Relaxed structures: R-3c IrF3(10-14) on Pnma Sr3SiO(001)

2 cells of IrF3(10-14) on 1 of Sr3SiO(001), with [20-2-1] along [100]; the film is strained by +2.9% and −1.8% in the plane and −1.5% along its normal. The learned potential PET-MAD placed the film on the substrate, for up to three pairs of terminations. DFT then relaxed up to 6 Å on each side of the interface, with the rest of the substrate held and the rest of the film rigid, and the same atoms of each slab alone.

The interface (84 F, 28 Ir, 14 O, 14 Si and 42 Sr atoms), relaxed in r2SCAN+rVV10:
182
Lattice="7.1072 0 0 0 10.0566 0 0 0 56" pbc="T T F"
Sr 5.824 5.06 6.804
Sr 5.819 10.026 6.803
Sr 3.343 2.517 7.768
O 3.723 0.046 8.098
O 3.723 4.984 8.1
Sr 3.45 7.542 8.2
Si 6.992 7.544 8.211
Si 6.879 2.513 8.299
Sr 1.541 0.147 9.567
Sr 1.543 4.88 9.572
Sr 5.056 0.238 10.159
Sr 5.056 4.787 10.159
Sr 7.034 7.542 11.321
Si 3.354 2.515 11.629
Si 3.598 7.54 11.617
O 7.098 5.041 11.668
O 7.098 10.041 11.668
Sr 0.044 2.514 12.024
Sr 1.954 5.318 13.228
Sr 1.954 9.767 13.228
Sr 5.507 5.318 13.585
Sr 5.507 9.767 13.585
Sr 3.598 2.514 14.789
O 3.554 0 15.186
Si 6.99 2.514 15.211
O 3.554 5.028 15.186
Si 0.117 7.543 15.162
Sr 3.509 7.543 15.584
Sr 1.6 0.29 16.788
Sr 1.6 4.738 16.788
Sr 5.154 0.29 17.145
Sr 5.154 4.738 17.145
Sr 7.063 7.543 18.349
O 0 0 18.747
Si 3.437 2.514 18.722
O 0 5.028 18.747
Si 3.671 7.543 18.771
Sr 0.044 2.514 19.144
Sr 1.954 5.318 20.348
Sr 1.954 9.767 20.348
Sr 5.507 5.318 20.705
Sr 5.507 9.767 20.705
Sr 3.598 2.514 21.909
O 3.554 0 22.307
Si 6.99 2.514 22.332
O 3.554 5.028 22.307
Si 0.117 7.543 22.282
Sr 3.509 7.543 22.704
Sr 1.6 0.29 23.909
Sr 1.6 4.738 23.909
Sr 5.154 0.29 24.265
Sr 5.154 4.738 24.265
Sr 7.063 7.543 25.469
Si 3.398 2.517 25.682
Si 3.749 7.562 25.75
O 0.038 0.021 25.887
O 0.052 5.019 25.902
Sr 0.059 2.521 26.203
Sr 2.32 5.205 27.197
Sr 2.283 9.919 27.209
Sr 5.946 9.913 28.213
Sr 5.992 5.113 28.295
O 3.763 5.034 28.948
O 3.734 10.01 28.951
Sr 3.984 2.535 29.235
Si 0.258 2.383 29.429
Sr 4.061 7.582 29.423
Si 0.475 7.449 29.571
F 6.917 4.702 30.727
F 6.89 9.692 30.728
Sr 2.047 0.238 30.883
Sr 2.081 5.147 30.859
F 4.124 1.296 31.289
F 4.069 6.276 31.416
F 4.995 3.704 31.553
F 4.945 8.726 31.645
Ir 6.814 2.896 31.724
Ir 6.777 7.904 31.769
Ir 3.276 2.876 32.142
Ir 3.192 7.885 32.186
F 1.448 2.076 32.43
F 1.397 7.036 32.436
F 6.276 1.275 32.864
F 6.234 6.292 32.891
F 2.549 4.538 33.101
F 2.506 9.59 33.095
F 0.013 3.856 33.77
F 0.01 8.875 33.784
F 3.852 2.023 34.137
F 3.855 7.075 34.14
F 4.797 4.558 34.709
F 4.79 9.59 34.708
Ir 6.572 0.461 34.754
Ir 6.576 5.484 34.759
Ir 3.008 0.422 34.86
F 1.245 1.35 34.895
Ir 3.02 5.453 34.855
F 1.251 6.373 34.901
F 5.896 2.15 35.64
F 2.224 3.78 35.642
F 5.893 7.172 35.645
F 2.209 8.805 35.646
F 3.409 1.303 36.581
F 6.961 4.663 36.582
F 3.409 6.332 36.581
F 6.961 9.692 36.582
F 0.905 2.076 37.417
Ir 2.682 2.983 37.416
Ir 6.236 2.984 37.416
F 4.458 3.893 37.419
F 0.905 7.105 37.417
Ir 2.682 8.011 37.416
Ir 6.236 8.013 37.416
F 4.458 8.921 37.419
F 5.511 1.307 38.252
F 1.95 4.659 38.252
F 5.511 6.335 38.252
F 1.95 9.687 38.252
F 3.094 2.149 39.195
F 6.648 3.817 39.194
F 3.094 7.178 39.195
F 6.648 8.846 39.194
Ir 2.368 0.47 40.029
Ir 5.921 0.469 40.029
F 0.591 1.379 40.031
F 4.145 4.59 40.029
Ir 2.368 5.498 40.029
Ir 5.921 5.497 40.029
F 0.591 6.407 40.031
F 4.145 9.619 40.029
F 5.189 2.145 40.865
F 1.643 3.821 40.865
F 5.189 7.173 40.865
F 1.643 8.849 40.865
F 2.78 1.303 41.806
F 6.333 4.663 41.807
F 2.78 6.332 41.806
F 6.333 9.692 41.807
F 0.277 2.076 42.642
Ir 2.054 2.983 42.641
Ir 5.608 2.984 42.641
F 3.83 3.893 42.644
F 0.277 7.105 42.642
Ir 2.054 8.011 42.641
Ir 5.608 8.013 42.641
F 3.83 8.921 42.644
F 4.883 1.307 43.477
F 1.321 4.659 43.477
F 4.883 6.335 43.477
F 1.321 9.687 43.477
F 2.437 2.133 44.425
F 5.99 3.835 44.423
F 2.437 7.161 44.425
F 5.99 8.864 44.423
Ir 1.717 0.462 45.281
Ir 5.272 0.479 45.284
F 7.051 1.384 45.296
F 3.497 4.586 45.299
Ir 1.717 5.491 45.281
Ir 5.272 5.508 45.284
F 7.051 6.412 45.296
F 3.497 9.614 45.299
F 4.555 2.176 46.147
F 1.001 3.793 46.143
F 4.555 7.204 46.147
F 1.001 8.821 46.143
F 2.099 1.343 47.032
F 5.654 4.631 47.037
F 2.099 6.371 47.032
F 5.654 9.659 47.037
Ir 1.244 2.984 47.946
Ir 4.798 2.989 47.947
Ir 1.244 8.012 47.946
Ir 4.798 8.017 47.947
F 6.585 2.046 48.045
F 3.032 3.924 48.038
F 6.585 7.075 48.045
F 3.032 8.952 48.038
F 4.014 1.726 49.139
F 0.472 4.245 49.146
F 4.014 6.754 49.139
F 0.472 9.274 49.146

The strained slab of R-3c IrF3(10-14) alone (84 F and 28 Ir atoms), relaxed in r2SCAN+rVV10:
112
Lattice="7.1072 0 0 0 10.0566 0 0 0 32" pbc="T T F"
F 4.159 1.617 6.94
F 0.604 4.287 6.938
F 4.16 6.644 6.94
F 0.605 9.315 6.938
F 1.648 2.027 8.066
Ir 3.44 2.931 8.116
Ir 6.994 2.974 8.116
F 5.202 3.877 8.067
F 1.649 7.056 8.066
Ir 3.441 7.959 8.115
Ir 6.994 8.002 8.116
F 5.202 8.906 8.067
F 6.133 1.325 9.028
F 2.578 4.579 9.027
F 6.133 6.353 9.027
F 2.578 9.607 9.027
F 3.641 2.183 9.935
F 0.087 3.72 9.936
F 3.642 7.211 9.935
F 0.088 8.748 9.936
F 1.19 1.35 10.749
F 1.19 6.379 10.75
F 4.744 9.581 10.749
Ir 6.525 0.424 10.752
Ir 2.971 0.45 10.752
F 4.744 4.553 10.75
Ir 2.971 5.479 10.751
Ir 6.525 5.452 10.752
F 5.806 2.089 11.613
F 2.252 3.813 11.614
F 5.805 7.117 11.614
F 2.252 8.841 11.614
F 3.376 1.27 12.552
F 6.929 4.63 12.553
F 3.376 6.299 12.552
F 6.929 9.659 12.553
F 0.873 2.044 13.387
Ir 2.649 2.95 13.387
Ir 6.203 2.951 13.387
F 4.426 3.86 13.39
F 0.873 7.072 13.387
Ir 2.649 7.979 13.387
Ir 6.203 7.98 13.387
F 4.426 8.888 13.39
F 5.478 1.274 14.223
F 1.917 4.626 14.223
F 5.478 6.302 14.223
F 1.917 9.655 14.223
F 3.061 2.116 15.166
F 6.615 3.784 15.165
F 3.061 7.145 15.166
F 6.615 8.813 15.165
Ir 2.336 0.437 15.999
Ir 5.889 0.436 16
F 0.558 1.346 16.002
F 4.112 4.558 16
Ir 2.336 5.466 15.999
Ir 5.889 5.465 16
F 0.558 6.374 16.002
F 4.112 9.586 16
F 5.156 2.112 16.836
F 1.61 3.788 16.836
F 5.156 7.141 16.836
F 1.61 8.816 16.836
F 2.748 1.27 17.777
F 6.3 4.63 17.778
F 2.748 6.299 17.777
F 6.3 9.659 17.778
F 0.245 2.044 18.613
Ir 2.021 2.95 18.612
Ir 5.575 2.951 18.612
F 3.798 3.86 18.615
F 0.245 7.072 18.613
Ir 2.021 7.979 18.612
Ir 5.575 7.98 18.612
F 3.798 8.888 18.615
F 4.85 1.274 19.448
F 1.289 4.626 19.448
F 4.85 6.302 19.448
F 1.289 9.655 19.448
F 2.404 2.1 20.395
F 5.957 3.803 20.394
F 2.404 7.129 20.395
F 5.957 8.831 20.394
Ir 1.685 0.43 21.252
Ir 5.239 0.447 21.255
F 7.018 1.351 21.267
F 3.464 4.553 21.27
Ir 1.685 5.458 21.252
Ir 5.239 5.475 21.255
F 7.018 6.38 21.267
F 3.464 9.582 21.27
F 4.523 2.143 22.117
F 0.969 3.76 22.113
F 4.523 7.171 22.117
F 0.969 8.788 22.113
F 2.066 1.31 23.003
F 5.622 4.598 23.008
F 2.066 6.338 23.003
F 5.622 9.626 23.008
Ir 1.211 2.951 23.916
Ir 4.765 2.956 23.918
Ir 1.211 7.979 23.916
Ir 4.765 7.984 23.918
F 6.552 2.013 24.015
F 2.999 3.891 24.009
F 6.552 7.042 24.015
F 2.999 8.919 24.009
F 3.982 1.693 25.11
F 0.439 4.213 25.117
F 3.982 6.721 25.11
F 0.439 9.241 25.117

The interface (84 F, 28 Ir, 14 O, 14 Si and 42 Sr atoms), relaxed in r2SCAN+rVV10:
182
Lattice="7.1072 0 0 0 10.0566 0 0 0 57.6" pbc="T T F"
Sr 5.824 5.06 6.903
Sr 5.819 10.026 6.902
Sr 3.343 2.517 7.866
O 3.723 0.046 8.197
O 3.723 4.984 8.199
Sr 3.45 7.542 8.299
Si 6.992 7.544 8.309
Si 6.879 2.513 8.397
Sr 1.541 0.147 9.666
Sr 1.543 4.88 9.671
Sr 5.056 0.238 10.258
Sr 5.056 4.787 10.258
Sr 7.034 7.542 11.42
Si 3.354 2.515 11.728
Si 3.598 7.54 11.716
O 7.098 5.041 11.767
O 7.098 10.041 11.766
Sr 0.044 2.514 12.123
Sr 1.954 5.318 13.327
Sr 1.954 9.767 13.327
Sr 5.507 5.318 13.683
Sr 5.507 9.767 13.683
Sr 3.598 2.514 14.887
O 3.554 0 15.285
Si 6.99 2.514 15.31
O 3.554 5.028 15.285
Si 0.117 7.543 15.26
Sr 3.509 7.543 15.683
Sr 1.6 0.29 16.887
Sr 1.6 4.738 16.887
Sr 5.154 0.29 17.244
Sr 5.154 4.738 17.244
Sr 7.063 7.543 18.448
O 0 0 18.845
Si 3.437 2.514 18.82
O 0 5.028 18.845
Si 3.671 7.543 18.87
Sr 0.044 2.514 19.243
Sr 1.954 5.318 20.447
Sr 1.954 9.767 20.447
Sr 5.507 5.318 20.804
Sr 5.507 9.767 20.804
Sr 3.598 2.514 22.008
O 3.554 0 22.405
Si 6.99 2.514 22.43
O 3.554 5.028 22.405
Si 0.117 7.543 22.381
Sr 3.509 7.543 22.803
Sr 1.6 0.29 24.007
Sr 1.6 4.738 24.007
Sr 5.154 0.29 24.364
Sr 5.154 4.738 24.364
Sr 7.063 7.543 25.568
O 7.082 0.032 25.835
O 7.083 4.996 25.835
Si 3.405 2.502 25.901
Si 3.549 7.515 25.925
Sr 0.077 2.513 26.163
Sr 2.01 5.078 27.813
Sr 2.028 9.943 27.794
Sr 5.519 5.142 27.893
Sr 5.539 9.933 27.907
Si 0.156 2.526 29.15
Si 0.27 7.535 29.156
O 3.755 4.92 29.268
O 3.757 9.934 29.277
Sr 3.765 2.486 30.022
Sr 3.754 7.524 30.145
F 6.287 2.82 30.778
F 6.242 7.891 30.806
F 2.315 1.248 31.428
F 2.394 6.18 31.522
Sr 0.462 4.756 31.891
Sr 0.496 9.77 31.913
F 4.165 3.179 32.396
F 4.173 8.231 32.492
Ir 5.912 2.211 32.837
Ir 5.924 7.248 32.857
Ir 2.312 2.535 32.991
Ir 2.324 7.529 33.025
F 0.611 1.582 33.444
F 0.619 6.579 33.44
F 3.166 0.68 33.956
F 3.241 5.717 33.986
F 6.691 9.363 34.046
F 6.731 4.317 34.059
F 5.553 1.75 34.753
F 2.145 3.443 34.808
F 5.593 6.783 34.777
F 2.082 8.495 34.8
F 4.577 4.197 35.708
F 4.549 9.232 35.687
Ir 2.767 0.055 35.764
Ir 6.299 0.143 35.772
Ir 2.796 5.076 35.773
Ir 6.325 5.164 35.778
F 0.998 0.994 35.87
F 1.025 6.015 35.865
F 3.469 1.745 36.641
F 7.03 3.489 36.643
F 3.47 6.782 36.639
F 7.017 8.531 36.644
F 5.886 0.948 37.578
F 2.333 4.308 37.579
F 5.886 5.976 37.578
F 2.333 9.336 37.579
F 1.282 1.721 38.413
Ir 3.059 2.629 38.413
Ir 6.613 2.628 38.413
F 4.836 3.538 38.415
F 1.282 6.749 38.413
Ir 3.059 7.657 38.413
Ir 6.613 7.656 38.413
F 4.836 8.566 38.415
F 3.784 0.952 39.249
F 0.238 4.304 39.249
F 3.784 5.98 39.249
F 0.238 9.332 39.249
F 6.201 1.794 40.191
F 2.647 3.462 40.19
F 6.201 6.822 40.191
F 2.647 8.49 40.19
Ir 3.373 0.114 41.025
Ir 6.926 0.115 41.025
F 1.597 1.024 41.028
F 5.15 4.235 41.026
Ir 3.373 5.142 41.025
Ir 6.926 5.143 41.025
F 1.597 6.052 41.028
F 5.15 9.264 41.026
F 4.106 1.79 41.861
F 0.544 3.466 41.861
F 4.106 6.818 41.861
F 0.544 8.494 41.861
F 6.514 0.948 42.803
F 2.961 4.308 42.804
F 6.514 5.976 42.803
F 2.961 9.336 42.804
F 1.91 1.721 43.638
Ir 0.134 2.628 43.638
Ir 3.687 2.629 43.638
F 5.464 3.538 43.64
F 1.91 6.749 43.638
Ir 0.134 7.656 43.638
Ir 3.687 7.657 43.638
F 5.464 8.566 43.64
F 4.412 0.952 44.474
F 0.866 4.304 44.474
F 4.412 5.98 44.474
F 0.866 9.332 44.474
F 6.848 1.789 45.419
F 3.293 3.467 45.418
F 6.848 6.817 45.419
F 3.293 8.495 45.418
Ir 0.48 0.114 46.265
Ir 4.031 0.114 46.266
F 2.257 1.029 46.274
F 5.811 4.226 46.28
Ir 0.48 5.142 46.265
Ir 4.031 5.142 46.266
F 2.257 6.058 46.274
F 5.811 9.254 46.28
F 4.744 1.749 47.191
F 1.199 3.514 47.198
F 4.744 6.777 47.191
F 1.199 8.542 47.198
F 0.063 0.9 48.063
F 3.623 4.35 48.067
F 0.063 5.929 48.063
F 3.623 9.379 48.067
F 2.361 1.672 49.015
Ir 0.552 2.599 48.968
Ir 4.106 2.648 48.968
F 5.915 3.574 49.027
F 2.361 6.7 49.015
Ir 0.552 7.627 48.968
Ir 4.106 7.676 48.968
F 5.915 8.602 49.027
F 7.095 1.867 50.63
F 7.095 6.895 50.63
F 3.561 3.333 50.652
F 3.561 8.362 50.652

The strained slab of R-3c IrF3(10-14) alone (84 F and 28 Ir atoms), relaxed in r2SCAN+rVV10:
112
Lattice="7.1072 0 0 0 10.0566 0 0 0 33.6" pbc="T T F"
F 3.139 1.83 7.232
F 6.688 3.391 7.225
F 3.122 6.869 7.221
F 6.664 8.395 7.207
F 0.865 1.693 8.869
Ir 2.658 2.599 8.898
Ir 6.212 2.634 8.896
F 4.418 3.538 8.869
F 0.86 6.72 8.866
Ir 2.654 7.627 8.894
Ir 6.207 7.658 8.891
F 4.414 8.565 8.864
F 3.199 0.925 9.804
F 6.753 4.307 9.804
F 3.2 5.957 9.805
F 6.75 9.328 9.806
F 5.645 1.764 10.709
F 2.088 3.472 10.709
F 5.652 6.8 10.713
F 2.094 8.495 10.71
Ir 2.779 0.106 11.586
Ir 6.331 0.098 11.585
F 1 1.013 11.582
F 4.554 4.221 11.584
Ir 2.778 5.136 11.586
Ir 6.332 5.129 11.585
F 1.001 6.044 11.584
F 4.554 9.246 11.584
F 3.512 1.784 12.425
F 7.065 3.45 12.425
F 3.514 6.813 12.426
F 7.069 8.479 12.427
F 5.936 0.937 13.368
F 2.383 4.298 13.369
F 5.936 5.966 13.368
F 2.383 9.326 13.369
F 1.332 1.71 14.203
Ir 3.108 2.618 14.202
Ir 6.662 2.617 14.203
F 4.886 3.527 14.205
F 1.332 6.739 14.203
Ir 3.108 7.647 14.202
Ir 6.662 7.646 14.203
F 4.886 8.555 14.205
F 3.834 0.941 15.039
F 0.288 4.293 15.039
F 3.834 5.969 15.039
F 0.288 9.322 15.039
F 6.251 1.783 15.981
F 2.696 3.451 15.98
F 6.251 6.812 15.981
F 2.696 8.48 15.98
Ir 3.423 0.103 16.815
Ir 6.976 0.104 16.815
F 1.646 1.013 16.818
F 5.199 4.225 16.816
Ir 3.423 5.131 16.815
Ir 6.976 5.133 16.815
F 1.646 6.041 16.818
F 5.199 9.253 16.816
F 4.155 1.779 17.651
F 0.594 3.455 17.651
F 4.155 6.807 17.651
F 0.594 8.483 17.651
F 6.564 0.937 18.593
F 3.011 4.298 18.594
F 6.564 5.966 18.593
F 3.011 9.326 18.594
F 1.96 1.71 19.428
Ir 0.183 2.617 19.428
Ir 3.736 2.618 19.427
F 5.514 3.527 19.43
F 1.96 6.739 19.428
Ir 0.183 7.646 19.428
Ir 3.736 7.647 19.427
F 5.514 8.555 19.43
F 4.462 0.941 20.264
F 0.916 4.293 20.264
F 4.462 5.969 20.264
F 0.916 9.322 20.264
F 6.898 1.778 21.209
F 3.343 3.457 21.208
F 6.898 6.807 21.209
F 3.343 8.485 21.208
Ir 0.529 0.103 22.055
Ir 4.081 0.103 22.056
F 2.307 1.019 22.064
F 5.861 4.215 22.07
Ir 0.529 5.132 22.055
Ir 4.081 5.132 22.056
F 2.307 6.047 22.064
F 5.861 9.244 22.07
F 4.793 1.738 22.98
F 1.248 3.503 22.988
F 4.793 6.767 22.98
F 1.248 8.532 22.988
F 0.113 0.89 23.853
F 3.673 4.34 23.857
F 0.113 5.918 23.853
F 3.673 9.368 23.857
F 2.411 1.661 24.804
Ir 0.602 2.588 24.758
Ir 4.156 2.637 24.758
F 5.964 3.563 24.817
F 2.411 6.69 24.804
Ir 0.602 7.617 24.758
Ir 4.156 7.666 24.758
F 5.964 8.592 24.817
F 0.038 1.856 26.42
F 3.611 3.323 26.442
F 0.038 6.885 26.42
F 3.611 8.351 26.442
